Relaxed structures from a DFT study of the aqueous equilibrium [Pb(H2O)6]²⁺ + C2H4O7P2⁴⁻ ⇌ [Pb(C2H4O7P2)(H2O)]²⁻ + 5 H2O; ligand, in any protonation state: 1-hydroxyethane-1,1-diphosphonate

They can include metastable forms and fragments. Learned potentials proposed many of the starting structures.

A dissolved species (2 C, 8 H, 9 O, 2 P and 1 Pb atoms, charge -2, singlet), relaxed in B3LYP-D4 in a continuum of water:
22
pbc="F F F"
Pb -1.061 -2.595 -0.05
O 2.552 0.194 1.364
P 1.513 -0.28 0.371
O 2.104 -0.807 -0.951
O 0.573 -1.339 1.014
C 0.475 1.186 -0.204
C 0.684 2.411 0.688
O 0.948 1.517 -1.535
P -1.35 0.83 -0.338
O -1.494 -0.558 -1.041
O -1.959 1.924 -1.194
O -1.908 0.781 1.09
H 0.081 3.259 0.326
H 0.393 2.201 1.726
H 1.743 2.71 0.679
O -2.365 -1.585 1.986
O 0.682 -2.692 -2.033
H 1.459 0.735 -1.829
H -3.311 -1.772 1.886
H -2.243 -0.618 1.692
H 1.301 -1.978 -1.673
H 1.181 -3.522 -1.975

A dissolved species (2 C, 6 H, 8 O, 2 P and 1 Pb atoms, charge -2, singlet), relaxed in B3LYP-D4 in a continuum of water:
19
pbc="F F F"
Pb 2.13 1.686 1.319
O -1.026 -1.06 2.684
P -0.013 -0.41 1.771
O 1.461 -0.642 2.161
O -0.177 1.135 1.634
C -0.248 -1.058 0.046
C -1.736 -1.082 -0.324
O 0.272 -2.409 0.034
P 0.708 -0.092 -1.242
O 2.046 0.37 -0.591
O -0.118 1.126 -1.655
O 0.956 -1.108 -2.345
H -1.871 -1.398 -1.371
H -2.27 -1.794 0.323
H -2.197 -0.092 -0.203
O 0.903 3.221 -0.432
H 0.546 -2.581 -0.886
H 0.441 2.483 -0.941
H 0.195 3.706 0.019

A dissolved species (2 C, 8 H, 9 O, 2 P and 1 Pb atoms, charge -2, singlet), relaxed in B3LYP-D4 in a continuum of water:
22
pbc="F F F"
Pb 0.542 2.678 -0.132
O 1.174 0.861 1.155
P 1.319 -0.612 0.677
O 1.676 -1.531 1.836
O 2.278 -0.681 -0.512
C -0.365 -1.251 0.11
C -0.24 -1.956 -1.245
O -0.803 -2.222 1.093
P -1.688 0.054 0.029
O -1.086 1.204 -0.842
O -2.901 -0.555 -0.647
O -1.963 0.53 1.46
H -1.188 -2.454 -1.494
H 0.556 -2.715 -1.216
H -0.005 -1.242 -2.047
O -0.988 2.86 1.994
O 1.93 1.424 -2.011
H -0.045 -2.329 1.704
H -1.437 1.96 1.851
H -1.679 3.524 1.847
H 2.782 1.875 -2.116
H 2.132 0.579 -1.493

A dissolved species (2 C, 8 H, 9 O, 2 P and 1 Pb atoms, charge -2, singlet), relaxed in B3LYP-D4 in a continuum of water:
22
pbc="F F F"
Pb 2.509 -0.489 -0.995
O 0.402 -1.447 -1.11
P -0.959 -0.694 -1.089
O -0.983 0.369 -2.188
O -2.127 -1.669 -1.124
C -1.161 0.175 0.575
C -1.658 1.61 0.368
O -2.17 -0.558 1.314
P 0.372 0.176 1.629
O 1.515 0.71 0.707
O 0.138 1.122 2.792
O 0.641 -1.269 2.061
H -0.885 2.238 -0.097
H -1.927 2.054 1.338
H -2.548 1.624 -0.28
O 1.381 1.441 -2.416
O 2.619 -2.376 0.826
H -2.538 -1.202 0.675
H 1.672 1.358 -3.337
H 0.434 1.088 -2.398
H 3.416 -2.262 1.366
H 1.856 -2 1.382

A dissolved species with 12 outer waters (2 C, 30 H, 20 O, 2 P and 1 Pb atoms, charge -2, singlet), relaxed in B3LYP-D4 in a continuum of water:
55
pbc="F F F"
Pb 2.282 2.284 0.606
O -0.795 -0.46 2.392
P 0.169 0.101 1.363
O 1.644 -0.236 1.614
O 0.069 1.647 1.226
C -0.299 -0.553 -0.305
C -1.819 -0.537 -0.497
O 0.186 -1.911 -0.364
P 0.537 0.391 -1.682
O 1.925 0.854 -1.184
O -0.33 1.598 -2.052
O 0.687 -0.642 -2.797
H -2.08 -0.837 -1.524
H -2.285 -1.245 0.202
H -2.237 0.461 -0.313
O 1.103 3.712 -1.082
H 0.257 -2.154 -1.304
H 0.54 3.032 -1.538
H 0.457 4.368 -0.719
O 2.576 -1.865 3.613
H 2.246 -1.225 2.934
H 2.834 -2.645 3.074
O -3.361 0.261 2.666
H -3.542 0.252 3.617
H -2.418 -0.049 2.579
O 3.021 -3.934 1.71
H 3.241 -3.194 1.092
H 2.047 -4.048 1.605
O 3.52 -1.689 0.197
H 2.8 -1.143 0.592
H 3.275 -1.818 -0.747
O -2.417 3.13 -0.985
H -2.532 2.896 -0.033
H -1.707 2.53 -1.307
O -0.954 5.347 -0.324
H -1.56 4.605 -0.586
H -1.07 5.433 0.634
O 0.22 -3.998 1.49
H 0.038 -3.577 2.363
H 0.133 -3.261 0.846
O -2.377 2.712 1.728
H -2.855 1.93 2.084
H -1.454 2.378 1.606
O -1.986 1.699 -4.182
H -1.557 2.276 -4.832
H -1.36 1.676 -3.41
O -0.124 -2.603 3.892
H 0.84 -2.425 3.98
H -0.435 -1.811 3.384
O -1.35 -1.029 -4.58
H -1.694 -0.111 -4.585
H -0.603 -0.963 -3.936
O 2.885 -2.176 -2.487
H 3.576 -1.834 -3.073
H 2.092 -1.6 -2.66

A dissolved species with 12 outer waters (2 C, 32 H, 21 O, 2 P and 1 Pb atoms, charge -2, singlet), relaxed in B3LYP-D4 in a continuum of water:
58
pbc="F F F"
Pb 2.561 0.652 -1.233
O 0.534 -0.355 -1.822
P -0.921 0.167 -1.828
O -1.054 1.325 -2.814
O -1.899 -0.985 -2.051
C -1.365 0.802 -0.109
C -1.688 2.297 -0.143
O -2.543 0.083 0.327
P -0.053 0.482 1.16
O 1.207 1.243 0.68
O -0.556 1.038 2.489
O 0.204 -1.033 1.236
H -0.815 2.881 -0.464
H -1.99 2.645 0.854
H -2.511 2.491 -0.846
O 1.286 2.64 -2.583
O 2.521 -1.622 0.05
H -2.726 -0.596 -0.352
H 1.708 2.707 -3.453
H 0.396 2.223 -2.753
H 3.176 -1.592 0.785
H 1.644 -1.469 0.507
O -2.64 2.27 3.607
H -2.7 1.885 4.494
H -1.868 1.808 3.178
O 1.534 -1.699 3.56
H 1.012 -1.532 2.736
H 1.475 -0.837 4.032
O -4.56 1.333 1.792
H -3.974 1.693 2.496
H -3.923 0.884 1.194
O -4.42 -0.241 -2.903
H -4.219 0.677 -3.184
H -3.542 -0.567 -2.593
O -3.415 2.324 -3.582
H -2.521 1.979 -3.307
H -3.357 2.436 -4.542
O 3.947 -1.335 2.388
H 4.665 -1.875 2.749
H 3.131 -1.565 2.911
O 1.343 0.976 4.436
H 0.598 1.044 3.785
H 2.123 1.22 3.891
O 1.228 -2.479 -3.35
H 0.856 -1.705 -2.858
H 1.313 -3.157 -2.641
O 3.317 1.431 2.437
H 2.561 1.391 1.801
H 3.683 0.522 2.426
O 1.393 -3.989 -1.003
H 0.48 -3.717 -0.736
H 1.95 -3.277 -0.62
O 3.535 -1.043 -3.253
H 4.233 -1.569 -2.833
H 2.767 -1.664 -3.347
O -1.061 -2.958 -0.216
H -1.408 -2.411 -0.956
H -0.653 -2.277 0.375

A dissolved species with 12 outer waters (2 C, 34 H, 22 O, 2 P and 1 Pb atoms, charge -2, singlet), relaxed in B3LYP-D4 in a continuum of water:
61
pbc="F F F"
Pb 2.169 0.956 -0.826
O 0.513 -0.393 -1.715
P -0.94 -0.087 -2.122
O -0.994 1.083 -3.104
O -1.637 -1.355 -2.614
C -1.943 0.382 -0.595
C -2.734 1.672 -0.829
O -2.874 -0.699 -0.358
P -0.908 0.539 0.933
O 0.245 1.513 0.589
O -1.792 1.104 2.042
O -0.375 -0.863 1.285
H -2.062 2.534 -0.942
H -3.401 1.86 0.025
H -3.344 1.588 -1.739
O 1.32 2.423 -2.918
O 2.16 -1.191 0.678
H -2.776 -1.311 -1.118
H 1.869 1.977 -3.605
H 0.421 2.006 -3.027
H 2.632 -0.965 1.512
H 1.188 -1.149 0.922
O 3.476 -0.811 -2.555
H 3.098 -1.676 -2.235
H 4.426 -0.857 -2.368
O -0.36 1.748 4.278
H 0.465 2.081 3.869
H -0.937 1.567 3.491
O 2.43 -3.015 -1.391
H 2.341 -2.49 -0.564
H 1.502 -3.2 -1.673
O 2.984 -0.257 3.144
H 3.695 -0.51 3.751
H 2.134 -0.568 3.56
O 0.489 -0.921 3.929
H 0.152 -0.971 3.002
H 0.18 -0.035 4.224
O -0.195 -3.584 -2.119
H -0.73 -2.769 -2.322
H -0.253 -4.13 -2.917
O 1.921 2.283 2.59
H 1.276 2.018 1.885
H 2.389 1.448 2.813
O 2.777 0.825 -4.66
H 3.6 1.168 -5.039
H 3.06 0.179 -3.971
O -1.944 -2.86 2.142
H -1.378 -2.139 1.756
H -2.538 -3.119 1.422
O -3.235 -0.703 3.473
H -2.698 -0.019 2.995
H -2.854 -1.545 3.143
O -3.101 1.32 -4.759
H -2.336 1.218 -4.132
H -3.632 0.522 -4.621
O 3.781 3.695 1.102
H 3.124 3.178 1.63
H 4.171 3.047 0.497
O -5.079 -0.557 1.332
H -4.571 -0.604 2.171
H -4.369 -0.58 0.654
